Relaxed structures: InAs/Al0.25Ga0.75As0.0625Sb0.9375 on InAs(001)

Each layer is strained to the substrate's lattice, and an alloy is one quasirandom cell.

A superlattice of the two layers (Al6As26Ga18In24Sb22), relaxed in r2SCAN:
96
Lattice="8.6069 0 0 0 8.6069 0 0 0 36.5688" pbc="T T T"
In 4.331 4.302 0.729
In 8.584 4.303 0.72
In 0.002 0 0.764
In 4.304 0 0.774
As 2.152 4.303 2.233
As 2.151 0 2.287
As 6.459 0 2.29
As 6.46 4.303 2.281
In 2.152 2.163 3.795
In 6.458 2.153 3.81
In 2.152 6.443 3.794
In 6.458 6.453 3.809
As 0.005 2.156 5.328
As 4.301 2.156 5.325
As 0.005 6.451 5.327
As 4.301 6.451 5.325
In 4.303 0 6.848
In 0.003 0 6.85
In 0.001 4.303 6.856
In 4.304 4.303 6.854
As 2.153 0 8.376
As 6.456 0 8.377
As 2.153 4.303 8.377
As 6.456 4.303 8.378
In 2.153 2.152 9.9
In 6.456 2.154 9.906
In 2.153 6.454 9.9
In 6.455 6.453 9.905
As 0.005 2.156 11.427
As 4.3 2.156 11.428
As 0.005 6.451 11.427
As 4.3 6.451 11.428
In 0.001 0 12.944
In 4.302 0 12.945
In 0.012 4.303 12.962
In 4.291 4.303 12.963
As 2.151 0 14.47
As 6.455 0 14.46
As 2.151 4.303 14.521
As 6.455 4.303 14.466
In 2.152 2.125 16.026
In 6.452 2.15 15.982
In 2.152 6.482 16.026
In 6.452 6.457 15.982
As 4.324 2.133 17.546
As 4.324 6.474 17.547
As 8.583 2.128 17.55
As 8.582 6.479 17.55
Ga 4.308 4.303 18.821
Al 8.594 4.303 18.787
Ga 4.392 0 18.905
Al 8.501 0 18.885
Sb 2.148 0 20.336
As 6.456 0.001 20.329
Sb 2.149 4.303 20.329
Sb 6.451 4.302 20.336
Ga 6.447 2.059 21.775
Ga 6.446 6.549 21.77
Ga 2.159 2.151 21.854
Ga 2.158 6.456 21.853
Sb 8.591 2.142 23.346
Sb 8.586 6.466 23.34
Sb 4.32 2.135 23.359
Sb 4.322 6.473 23.354
Ga 4.321 4.307 24.877
Ga 8.591 4.307 24.872
Ga 4.305 8.605 24.904
Al 8.605 8.604 24.902
Sb 6.445 0 26.44
Sb 2.154 4.314 26.423
Sb 6.455 4.303 26.427
Sb 2.161 8.604 26.433
Al 2.155 2.142 27.985
Ga 6.446 2.156 27.963
Ga 2.161 6.472 27.982
Ga 6.449 6.451 27.96
Sb 4.326 2.138 29.527
Sb 8.582 2.127 29.51
Sb 4.322 6.466 29.518
Sb 8.592 6.476 29.5
Ga 4.308 4.305 31.027
Al 8.602 4.304 31.012
Ga 4.404 8.603 31.096
Al 8.495 8.603 31.105
Sb 2.16 8.605 32.539
As 6.45 8.604 32.544
Sb 2.157 4.303 32.554
Sb 6.449 4.307 32.551
Ga 6.45 2.053 33.99
Ga 6.45 6.554 33.995
Ga 2.162 2.141 34.076
Ga 2.161 6.464 34.077
Sb 8.588 2.128 35.547
Sb 8.588 6.478 35.55
Sb 4.328 2.127 35.56
Sb 4.327 6.479 35.563
